Relaxed surfaces of TaTiRe2 (Fm-3m)

Miller indices refer to the conventional cell with roughly a = 6.3 Å. A slab's termination, or an adsorbate's site, needn't be the most stable one. Unless it was free, the lattice is the bulk crystal's, which may come from another functional.

A (110) slab (14 Re, 7 Ta and 7 Ti atoms), relaxed in r2SCAN:
28
Lattice="4.452 0 0 0 6.296 0 0 0 28.2559" pbc="T T F"
Ta 0 0 7.519
Re 2.226 1.572 7.52
Ti 0 3.148 7.481
Re 2.226 4.724 7.52
Ti 2.226 0 9.682
Re 0 1.571 9.672
Ta 2.226 3.148 9.68
Re 0 4.725 9.672
Ta 0 0 11.911
Re 2.226 1.574 11.898
Ti 0 3.148 11.912
Re 2.226 4.722 11.898
Ti 2.226 0 14.128
Re 0 1.573 14.128
Ta 2.226 3.148 14.128
Re 0 4.723 14.128
Ta 0 0 16.345
Ti 0 3.148 16.344
Re 2.226 1.574 16.357
Re 2.226 4.722 16.357
Ti 2.226 0 18.574
Re 0 1.571 18.584
Ta 2.226 3.148 18.576
Re 0 4.725 18.584
Ta 0 0 20.737
Re 2.226 1.572 20.736
Re 2.226 4.724 20.736
Ti 0 3.148 20.774

A (111) slab (8 Re, 4 Ta and 4 Ti atoms), relaxed in r2SCAN with the first 6 atoms held:
16
Lattice="4.452 0 0 -2.226 3.8555 0 0 0 28.5313" pbc="T T F"
Re 0 0 11.994
Ta 0 2.57 12.903
Re 2.226 1.285 13.811
Ti 0 0 14.72
Re 0 2.57 15.629
Ta 2.226 1.285 16.538
Ti 0 2.57 7.621
Re 2.226 1.285 8.451
Ta 0 0 9.248
Re 0 2.57 10.175
Ti 2.226 1.285 11.081
Re 0 0 17.474
Ti 0 2.57 18.338
Re 2.226 1.285 19.409
Ta 0 0 20.104
Re 0 2.57 20.764

A (331) slab (32 Re, 16 Ta and 16 Ti atoms), relaxed in r2SCAN:
64
Lattice="4.452 0 0 0 19.4056 0 0 0 26.4553" pbc="T T F"
Ti 0 2.979 7.628
Re 2.226 1.477 7.97
Re 0 11.073 8.093
Ta 2.226 9.597 8.284
Ta 0 19.379 8.259
Re 0 8.114 8.617
Re 2.226 17.882 8.604
Ti 2.226 6.604 8.876
Ti 0 16.349 8.932
Re 0 5.122 9.274
Re 2.226 14.842 9.321
Ta 2.226 3.606 9.594
Ta 0 13.31 9.632
Re 2.226 11.748 9.885
Re 0 2.044 9.986
Ti 2.226 0.521 10.349
Ti 0 10.214 10.364
Re 2.226 8.677 10.7
Re 0 18.38 10.705
Ta 0 7.133 11.063
Ta 2.226 16.854 11.066
Re 2.226 5.626 11.409
Re 0 15.319 11.414
Ti 0 4.086 11.8
Ti 2.226 13.795 11.762
Re 2.226 2.569 12.134
Re 0 12.272 12.13
Ta 0 1.03 12.517
Ta 2.226 10.735 12.504
Re 0 9.196 12.876
Re 2.226 18.902 12.871
Ti 2.226 7.65 13.232
Ti 0 17.373 13.223
Re 0 6.121 13.584
Re 2.226 15.827 13.579
Ta 2.226 4.588 13.939
Ta 0 14.288 13.952
Re 0 3.048 14.322
Re 2.226 12.751 14.325
Ti 2.226 1.531 14.656
Ti 0 11.228 14.694
Re 2.226 9.704 15.042
Re 0 19.397 15.046
Ta 0 8.169 15.389
Ta 2.226 17.89 15.393
Re 2.226 6.643 15.75
Re 0 16.346 15.755
Ti 0 5.096 16.106
Ti 2.226 14.809 16.091
Re 2.226 3.573 16.469
Re 0 13.275 16.57
Ta 2.226 11.713 16.823
Ta 0 2.012 16.861
Re 0 10.181 17.134
Re 2.226 0.495 17.181
Ti 2.226 8.674 17.523
Ti 0 18.419 17.58
Re 2.226 16.909 17.838
Re 0 7.141 17.851
Ta 2.226 5.644 18.197
Ta 0 15.426 18.171
Re 2.226 13.95 18.362
Re 0 4.141 18.485
Ti 2.226 2.638 18.827

A (311) slab (28 Re, 14 Ta and 14 Ti atoms), relaxed in r2SCAN:
56
Lattice="4.452 0 0 0 14.7655 0 0 0 28.1883" pbc="T T F"
Ta 0 14.711 7.582
Re 0 12.195 8.111
Re 2.226 5.299 8.233
Ti 2.226 2.101 8.481
Ti 0 9.398 8.486
Re 2.226 14.118 8.822
Re 0 6.623 8.886
Ta 0 4.08 9.362
Ta 2.226 11.394 9.353
Re 0 1.335 9.724
Re 2.226 8.705 9.766
Ti 0 13.386 10.311
Ti 2.226 6.064 10.445
Re 2.226 3.347 10.719
Re 0 10.697 10.747
Ta 2.226 0.662 11.248
Ta 0 8.06 11.249
Re 0 5.351 11.724
Re 2.226 12.737 11.709
Ti 0 2.671 12.21
Ti 2.226 10.075 12.198
Re 0 0.006 12.66
Re 2.226 7.408 12.697
Ta 2.226 4.686 13.16
Ta 0 12.082 13.152
Re 2.226 2.011 13.609
Re 0 9.4 13.623
Ti 0 6.712 14.094
Ti 2.226 14.094 14.094
Re 0 4.023 14.566
Re 2.226 11.413 14.58
Ta 0 1.341 15.037
Ta 2.226 8.737 15.029
Re 2.226 6.015 15.492
Re 0 13.417 15.528
Ti 2.226 3.348 15.99
Ti 0 10.752 15.978
Re 2.226 0.687 16.48
Re 0 8.072 16.464
Ta 0 5.363 16.939
Ta 2.226 12.761 16.94
Re 0 2.726 17.441
Re 2.226 10.076 17.469
Ti 2.226 7.359 17.743
Ti 0 0.037 17.877
Re 2.226 4.718 18.422
Re 0 12.088 18.464
Ta 2.226 2.029 18.836
Ta 0 9.343 18.826
Re 0 6.8 19.302
Re 2.226 14.071 19.366
Ti 0 4.026 19.702
Ti 2.226 11.323 19.707
Re 2.226 8.125 19.956
Re 0 1.228 20.077
Ta 0 13.478 20.606

A (210) slab (32 Re, 16 Ta and 16 Ti atoms), relaxed in r2SCAN:
64
Lattice="6.296 0 0 0 14.0783 0 0 0 26.1627" pbc="T T F"
Ta 0 13.927 7.609
Ti 3.148 13.926 7.571
Re 1.583 11.997 8.206
Re 4.713 11.997 8.206
Re 1.827 5.21 8.405
Re 4.469 5.21 8.405
Ti 0 2.955 8.842
Ti 3.148 9.847 8.836
Ta 3.148 2.895 8.907
Ta 0 9.85 8.869
Re 1.572 0.736 9.498
Re 4.724 0.736 9.498
Re 1.604 7.685 9.504
Re 4.692 7.685 9.504
Ta 0 5.668 10.319
Ti 0 12.668 10.303
Ta 3.148 12.663 10.3
Ti 3.148 5.645 10.429
Re 1.568 10.53 10.927
Re 4.728 10.53 10.927
Re 1.573 3.52 10.951
Re 4.723 3.52 10.951
Ta 3.148 8.442 11.644
Ta 0 1.41 11.661
Ti 3.148 1.398 11.686
Ti 0 8.451 11.655
Re 1.561 6.343 12.43
Re 4.735 6.343 12.43
Re 1.576 13.377 12.381
Re 4.72 13.377 12.381
Ti 0 4.221 13.086
Ta 3.148 4.215 13.101
Ta 0 11.271 13.062
Ti 3.148 11.266 13.077
Re 1.587 9.144 13.732
Re 4.709 9.144 13.732
Re 1.572 2.11 13.781
Re 4.724 2.11 13.781
Ti 0 0.01 14.476
Ta 0 7.044 14.518
Ti 3.148 7.035 14.507
Ta 3.148 14.076 14.501
Re 1.58 4.956 15.236
Re 4.716 4.956 15.236
Re 1.575 11.966 15.212
Re 4.721 11.966 15.212
Ti 0 9.842 15.734
Ta 3.148 9.818 15.843
Ta 0 2.823 15.863
Ti 3.148 2.818 15.86
Re 1.576 0.672 16.665
Re 4.72 0.672 16.665
Re 1.544 7.801 16.659
Re 4.752 7.801 16.659
Ti 0 5.639 17.327
Ta 3.148 5.637 17.294
Ti 3.148 12.531 17.321
Ta 0 12.591 17.256
Re 1.321 10.276 17.758
Re 4.975 10.276 17.758
Re 1.565 3.489 17.957
Re 4.731 3.489 17.957
Ti 0 1.561 18.592
Ta 3.148 1.559 18.553

A (221) slab (20 Re, 10 Ta and 10 Ti atoms), relaxed in r2SCAN:
40
Lattice="4.452 0 0 0 13.3559 0 0 0 25.3934" pbc="T T F"
Re 2.226 1.354 7.744
Ti 2.226 6.664 8.149
Ta 0 13.262 8.107
Re 0 5.197 8.637
Re 2.226 11.819 8.6
Ti 0 10.354 9.021
Ta 2.226 3.709 9.056
Re 0 2.194 9.469
Re 2.226 8.914 9.568
Ta 0 7.448 10.04
Ti 2.226 0.737 10.102
Re 2.226 5.944 10.588
Re 0 12.613 10.608
Ti 0 4.471 11.101
Ta 2.226 11.12 11.126
Re 2.226 2.98 11.63
Re 0 9.665 11.63
Ta 0 1.494 12.175
Ti 2.226 8.166 12.153
Re 0 6.686 12.671
Re 2.226 13.348 12.722
Ta 2.226 5.184 13.219
Ti 0 11.868 13.24
Re 0 3.698 13.764
Re 2.226 10.369 13.763
Ti 2.226 2.207 14.292
Ta 0 8.914 14.268
Re 0 0.734 14.806
Re 2.226 7.42 14.786
Ti 0 5.941 15.292
Ta 2.226 12.586 15.353
Re 0 11.12 15.825
Re 2.226 4.483 15.924
Ta 0 2.969 16.337
Ti 2.226 9.68 16.373
Re 2.226 1.481 16.757
Re 0 8.215 16.793
Ti 0 0.014 17.244
Ta 2.226 6.772 17.286
Re 0 5.324 17.649

A (211) slab (16 Re, 8 Ta and 8 Ti atoms), relaxed in r2SCAN:
32
Lattice="4.452 0 0 0 10.905 0 0 0 23.8962" pbc="T T F"
Ta 2.226 0.129 7.579
Re 2.226 2.78 7.642
Ti 2.226 5.566 7.558
Re 2.226 8.282 7.658
Ti 0 1.817 8.746
Re 0 4.534 8.692
Ta 0 7.267 8.747
Re 0 10.016 8.705
Re 2.226 0.894 10.017
Ta 2.226 3.634 10.031
Re 2.226 6.345 10.012
Ti 2.226 9.076 10.02
Re 0 2.719 11.294
Ti 0 5.446 11.291
Re 0 8.175 11.286
Ta 0 10.899 11.306
Ti 2.226 1.824 12.605
Re 2.226 4.551 12.602
Ta 2.226 7.276 12.59
Re 2.226 10 12.61
Re 0 0.925 13.884
Ta 0 3.636 13.865
Re 0 6.376 13.879
Ti 0 9.099 13.876
Ta 2.226 0.003 15.149
Re 2.226 2.736 15.204
Ti 2.226 5.453 15.15
Re 2.226 8.159 15.191
Re 0 9.893 16.238
Ti 0 1.704 16.338
Re 0 4.49 16.254
Ta 0 7.141 16.317
